Relaxed structures from a DFT study of the etch step (*Ge)2Ge(OH)2 + H2O(g) → (*Ge)Ge(OH)3 + *GeH (H2O breaking the Ge-Ge back bond; once the site has reacted with 1 H2O) on Si0.5Ge0.5(100)-(2×1), with one H on each dimer atom

They can include metastable forms and reference structures, such as a clean host or a free molecule. Learned potentials proposed many of the starting structures, and made any amorphous part.

A slab (Ge28H28O3Si28), relaxed in r2SCAN+rVV10 with the first 32 atoms held:
87
Lattice="11.0667 0 0 0 11.0667 0 0 0 25" pbc="T T F"
H 3.598 0.842 6.015
H 9.121 0.841 6.005
H 4.704 1.916 6.021
H 10.257 1.954 6.036
H 0.807 3.582 6.037
H 6.372 3.599 6.016
H 1.93 4.685 6.029
H 7.483 4.721 6.046
H 9.133 6.326 6.044
H 3.584 6.371 6
H 4.724 7.489 6.036
H 10.237 7.505 6.044
H 0.831 9.102 6.049
H 6.342 9.119 6.042
H 1.928 10.234 6.016
H 7.467 10.225 6.018
Ge 2.767 0 6.959
Ge 8.3 0 6.959
Si 0 2.767 6.959
Ge 5.533 2.767 6.959
Ge 2.767 5.533 6.959
Si 8.3 5.533 6.959
Si 0 8.3 6.959
Si 5.533 8.3 6.959
Si 1.383 1.383 8.343
Ge 6.917 1.383 8.343
Si 4.15 4.15 8.343
Ge 9.683 4.15 8.343
Si 1.383 6.917 8.343
Si 6.917 6.917 8.343
Ge 4.15 9.683 8.343
Ge 9.683 9.683 8.343
Si 2.741 2.799 9.671
Si 0.033 5.517 9.704
Ge 5.528 5.538 9.723
Ge 2.751 8.281 9.742
Si 8.266 8.287 9.684
Si 5.544 11.065 9.714
Ge 11.064 0.046 9.763
Ge 8.337 2.736 9.789
Ge 4.139 1.408 11.024
Ge 9.644 6.884 11.024
Si 1.365 4.117 11.092
Si 6.936 4.165 11.054
Si 1.395 9.704 11.06
Ge 6.916 9.67 11.122
Si 9.716 1.396 11.238
Ge 4.157 6.922 11.224
Ge 5.572 2.817 12.419
Si 8.24 5.514 12.408
Ge 11.048 8.324 12.369
Si 2.77 11.065 12.361
Si 0.068 2.766 12.558
Ge 2.694 5.474 12.576
Si 5.552 8.344 12.597
Ge 8.341 11.021 12.615
Si 1.455 1.278 13.835
Ge 9.687 4.245 13.838
Si 6.967 6.894 13.838
Si 4.084 9.771 13.822
Ge 6.809 1.365 13.924
Ge 4.176 4.091 13.943
Ge 1.288 6.976 13.912
Si 9.791 9.608 13.928
Si 4.968 0.442 15.128
Si 10.533 6.059 15.146
Ge 8.799 7.788 15.129
Ge 2.27 8.866 15.09
Si 0.52 10.581 15.091
Ge 3.245 2.18 15.159
Ge 8.428 2.653 15.198
Si 5.439 5.703 15.174
O 9.585 1.404 15.73
H 4.48 6.693 15.745
H 6.092 5.091 16.371
H 5.333 0.027 16.513
H 10.075 1.745 16.508
H 10.869 5.653 16.54
H 2.688 8.511 16.527
H 0.316 10.869 16.536
H 2.824 2.525 16.595
H 8.373 8.151 16.56
O 7.986 3.311 16.827
H 7.378 4.059 16.774
H 9.563 3.194 17.832
O 10.478 2.866 17.91
H 10.536 2.461 18.778

A slab (Ge28H28O3Si28), relaxed in r2SCAN+rVV10 with the first 32 atoms held:
87
Lattice="11.0667 0 0 0 11.0667 0 0 0 25" pbc="T T F"
H 3.598 0.842 6.015
H 9.121 0.841 6.005
H 4.704 1.916 6.021
H 10.257 1.954 6.036
H 0.807 3.582 6.037
H 6.372 3.599 6.016
H 1.93 4.685 6.029
H 7.483 4.721 6.046
H 9.133 6.326 6.044
H 3.584 6.371 6
H 4.724 7.489 6.036
H 10.237 7.505 6.044
H 0.831 9.102 6.049
H 6.342 9.119 6.042
H 1.928 10.234 6.016
H 7.467 10.225 6.018
Ge 2.767 0 6.959
Ge 8.3 0 6.959
Si 0 2.767 6.959
Ge 5.533 2.767 6.959
Ge 2.767 5.533 6.959
Si 8.3 5.533 6.959
Si 0 8.3 6.959
Si 5.533 8.3 6.959
Si 1.383 1.383 8.343
Ge 6.917 1.383 8.343
Si 4.15 4.15 8.343
Ge 9.683 4.15 8.343
Si 1.383 6.917 8.343
Si 6.917 6.917 8.343
Ge 4.15 9.683 8.343
Ge 9.683 9.683 8.343
Si 2.741 2.799 9.669
Si 0.032 5.518 9.704
Ge 5.529 5.539 9.723
Ge 2.752 8.281 9.742
Si 8.266 8.286 9.685
Si 5.545 11.064 9.714
Ge 11.064 0.046 9.762
Ge 8.337 2.736 9.789
Ge 4.139 1.408 11.023
Ge 9.642 6.881 11.027
Si 1.367 4.119 11.089
Si 6.938 4.166 11.055
Si 1.395 9.703 11.059
Ge 6.914 9.669 11.123
Si 9.715 1.396 11.238
Ge 4.158 6.923 11.225
Ge 5.565 2.824 12.417
Si 8.237 5.514 12.417
Ge 11.045 8.327 12.367
Si 2.772 11.063 12.36
Si 0.073 2.766 12.553
Ge 2.697 5.472 12.574
Si 5.557 8.34 12.602
Ge 8.34 11.019 12.614
Si 1.453 1.275 13.831
Ge 9.698 4.241 13.837
Si 4.085 9.767 13.822
Ge 6.804 1.367 13.914
Ge 4.183 4.106 13.947
Si 6.957 6.882 13.853
Ge 1.293 6.98 13.905
Si 9.789 9.608 13.929
Si 4.964 0.445 15.122
Ge 3.243 2.187 15.146
Si 10.531 6.071 15.134
Ge 8.791 7.79 15.131
Ge 2.268 8.868 15.09
Si 0.517 10.581 15.092
Ge 8.43 2.655 15.17
Si 5.435 5.704 15.21
O 9.547 1.369 15.725
H 4.446 6.708 15.702
H 10.095 1.743 16.446
H 6.08 5.095 16.399
H 5.333 0.041 16.511
H 10.882 5.681 16.534
H 2.684 8.508 16.526
H 0.317 10.875 16.535
H 2.823 2.523 16.588
H 8.384 8.149 16.567
O 7.991 3.501 16.716
H 7.286 3.047 17.19
H 9.686 3.391 17.649
H 0.138 3.645 17.654
O 10.547 2.954 17.774

A slab (Ge28H28O3Si28), relaxed in r2SCAN+rVV10 with the first 32 atoms held:
87
Lattice="11.0667 0 0 0 11.0667 0 0 0 25" pbc="T T F"
H 3.598 0.842 6.015
H 9.121 0.841 6.005
H 4.704 1.916 6.021
H 10.257 1.954 6.036
H 0.807 3.582 6.037
H 6.372 3.599 6.016
H 1.93 4.685 6.029
H 7.483 4.721 6.046
H 9.133 6.326 6.044
H 3.584 6.371 6
H 4.724 7.489 6.036
H 10.237 7.505 6.044
H 0.831 9.102 6.049
H 6.342 9.119 6.042
H 1.928 10.234 6.016
H 7.467 10.225 6.018
Ge 2.767 0 6.959
Ge 8.3 0 6.959
Si 0 2.767 6.959
Ge 5.533 2.767 6.959
Ge 2.767 5.533 6.959
Si 8.3 5.533 6.959
Si 0 8.3 6.959
Si 5.533 8.3 6.959
Si 1.383 1.383 8.343
Ge 6.917 1.383 8.343
Si 4.15 4.15 8.343
Ge 9.683 4.15 8.343
Si 1.383 6.917 8.343
Si 6.917 6.917 8.343
Ge 4.15 9.683 8.343
Ge 9.683 9.683 8.343
Si 2.74 2.8 9.671
Si 0.034 5.516 9.705
Ge 5.528 5.538 9.723
Ge 2.751 8.281 9.742
Si 8.267 8.285 9.683
Si 5.544 11.065 9.713
Ge 11.065 0.047 9.763
Ge 8.338 2.736 9.789
Ge 4.137 1.408 11.022
Ge 9.644 6.882 11.026
Si 1.364 4.117 11.095
Si 6.936 4.164 11.054
Si 1.396 9.705 11.06
Ge 6.916 9.67 11.118
Si 9.717 1.397 11.239
Ge 4.157 6.922 11.224
Si 2.769 0.001 12.363
Ge 5.571 2.815 12.416
Si 8.238 5.513 12.411
Ge 11.05 8.323 12.368
Si 0.067 2.766 12.564
Ge 2.696 5.474 12.579
Si 5.552 8.346 12.595
Ge 8.339 11.02 12.608
Si 1.457 1.281 13.841
Ge 9.692 4.254 13.846
Si 6.967 6.898 13.838
Si 4.084 9.77 13.822
Ge 6.824 1.374 13.917
Ge 4.182 4.093 13.943
Ge 1.291 6.978 13.914
Si 9.795 9.614 13.922
Si 4.978 0.447 15.112
Ge 8.799 7.797 15.127
Ge 2.269 8.869 15.092
Si 0.521 10.587 15.096
Ge 3.251 2.182 15.16
Ge 8.438 2.668 15.203
Si 5.439 5.712 15.175
Si 10.534 6.07 15.152
O 9.708 1.534 15.727
H 4.47 6.7 15.731
H 6.096 5.121 16.379
H 5.339 0.03 16.502
H 9.368 1.04 16.502
H 10.871 5.665 16.546
H 2.688 8.511 16.528
H 0.3 10.861 16.539
H 2.841 2.521 16.6
H 8.372 8.166 16.557
O 7.841 3.191 16.826
H 7.119 3.829 16.773
H 7.52 0.054 17.803
H 7.882 1.55 17.832
O 8.261 0.657 17.912

A slab (Ge28H28O3Si28), relaxed in r2SCAN+rVV10 with the first 32 atoms held:
87
Lattice="11.0667 0 0 0 11.0667 0 0 0 25" pbc="T T F"
H 3.598 0.842 6.015
H 9.121 0.841 6.005
H 4.704 1.916 6.021
H 10.257 1.954 6.036
H 0.807 3.582 6.037
H 6.372 3.599 6.016
H 1.93 4.685 6.029
H 7.483 4.721 6.046
H 9.133 6.326 6.044
H 3.584 6.371 6
H 4.724 7.489 6.036
H 10.237 7.505 6.044
H 0.831 9.102 6.049
H 6.342 9.119 6.042
H 1.928 10.234 6.016
H 7.467 10.225 6.018
Ge 2.767 0 6.959
Ge 8.3 0 6.959
Si 0 2.767 6.959
Ge 5.533 2.767 6.959
Ge 2.767 5.533 6.959
Si 8.3 5.533 6.959
Si 0 8.3 6.959
Si 5.533 8.3 6.959
Si 1.383 1.383 8.343
Ge 6.917 1.383 8.343
Si 4.15 4.15 8.343
Ge 9.683 4.15 8.343
Si 1.383 6.917 8.343
Si 6.917 6.917 8.343
Ge 4.15 9.683 8.343
Ge 9.683 9.683 8.343
Si 2.742 2.799 9.671
Si 0.033 5.517 9.704
Ge 5.528 5.538 9.722
Ge 2.751 8.281 9.742
Si 8.266 8.287 9.684
Si 5.544 11.064 9.714
Ge 11.064 0.046 9.763
Ge 8.337 2.736 9.789
Ge 4.139 1.407 11.024
Ge 9.644 6.884 11.024
Si 1.364 4.117 11.09
Si 6.937 4.165 11.054
Si 1.395 9.704 11.06
Ge 6.916 9.67 11.123
Si 9.715 1.396 11.238
Ge 4.158 6.923 11.224
Ge 5.572 2.817 12.418
Si 8.241 5.514 12.408
Ge 11.047 8.326 12.369
Si 2.771 11.064 12.362
Si 0.068 2.765 12.556
Ge 2.695 5.473 12.574
Si 5.553 8.344 12.599
Ge 8.34 11.02 12.616
Si 1.453 1.276 13.833
Ge 9.684 4.239 13.837
Si 6.967 6.893 13.839
Si 4.084 9.77 13.825
Ge 6.809 1.366 13.924
Ge 4.176 4.093 13.941
Ge 1.292 6.978 13.909
Si 9.792 9.609 13.93
Si 4.969 0.441 15.13
Si 10.531 6.062 15.133
Ge 8.797 7.79 15.131
Ge 2.269 8.868 15.092
Si 0.518 10.583 15.097
Ge 3.245 2.179 15.154
Ge 8.428 2.649 15.202
Si 5.438 5.703 15.176
O 9.59 1.403 15.721
H 4.477 6.693 15.742
H 6.087 5.092 16.375
H 5.332 0.032 16.516
H 10.063 1.732 16.517
H 10.874 5.664 16.532
H 2.688 8.507 16.527
H 0.316 10.872 16.54
H 2.824 2.528 16.591
H 8.378 8.146 16.566
O 7.988 3.312 16.824
H 7.345 4.03 16.777
H 9.588 3.186 17.851
H 0.035 3.452 17.875
O 10.451 2.751 17.961

A slab (Ge28H28O3Si28), relaxed in r2SCAN+rVV10 with the first 32 atoms held:
87
Lattice="11.0667 0 0 0 11.0667 0 0 0 25" pbc="T T F"
H 3.598 0.842 6.015
H 9.121 0.841 6.006
H 4.704 1.916 6.021
H 10.257 1.954 6.036
H 0.807 3.582 6.037
H 6.372 3.599 6.017
H 1.93 4.685 6.029
H 7.483 4.721 6.046
H 9.133 6.326 6.044
H 3.584 6.371 6
H 4.724 7.488 6.036
H 10.237 7.505 6.044
H 0.831 9.102 6.049
H 6.342 9.119 6.042
H 1.928 10.234 6.017
H 7.467 10.225 6.018
Ge 2.767 0 6.959
Ge 8.3 0 6.959
Si 0 2.767 6.959
Ge 5.533 2.767 6.959
Ge 2.767 5.533 6.959
Si 8.3 5.533 6.959
Si 0 8.3 6.959
Si 5.533 8.3 6.959
Si 1.383 1.383 8.343
Ge 6.917 1.383 8.343
Si 4.15 4.15 8.343
Ge 9.683 4.15 8.343
Si 1.383 6.917 8.343
Si 6.917 6.917 8.343
Ge 4.15 9.683 8.343
Ge 9.683 9.683 8.343
Si 5.544 0.002 9.718
Si 2.752 2.795 9.693
Si 0.042 5.514 9.702
Ge 5.526 5.53 9.722
Ge 2.751 8.278 9.74
Si 8.262 8.299 9.668
Ge 11.058 0.046 9.757
Ge 8.333 2.736 9.788
Ge 9.662 6.919 10.983
Si 1.398 9.712 11.048
Ge 4.182 1.424 11.066
Si 1.355 4.107 11.112
Si 6.952 4.179 11.058
Ge 6.9 9.657 11.115
Si 9.704 1.387 11.233
Ge 4.148 6.908 11.221
Si 8.26 5.578 12.35
Si 2.761 0.007 12.351
Ge 11.057 8.33 12.36
Ge 5.625 2.853 12.493
Si 0.03 2.756 12.571
Ge 2.702 5.458 12.592
Si 5.536 8.328 12.591
Ge 8.339 10.991 12.6
Si 1.445 1.283 13.829
Ge 9.648 4.276 13.783
Si 6.962 6.89 13.819
Si 4.032 9.727 13.795
Ge 1.254 6.941 13.908
Si 9.78 9.591 13.924
Ge 6.825 1.285 13.959
Ge 4.195 4.112 13.994
H 8.543 3.535 14.546
Si 4.912 0.385 15.082
Si 10.493 6.035 15.14
Ge 8.784 7.78 15.125
Ge 2.25 8.813 15.091
Si 0.532 10.552 15.058
Ge 3.242 2.171 15.153
Si 5.579 5.618 15.232
Ge 8.104 1.653 15.996
H 4.699 6.578 15.963
O 9.819 2.144 16.086
H 6.392 4.87 16.224
H 10.849 5.625 16.528
H 2.673 8.496 16.534
H 0.254 10.901 16.484
H 5.271 11.034 16.473
H 10.294 1.446 16.558
H 2.826 2.474 16.6
H 8.357 8.14 16.554
O 8.308 0.023 16.724
H 7.462 10.672 16.919
O 7.167 2.667 17.116
H 7.679 2.871 17.907
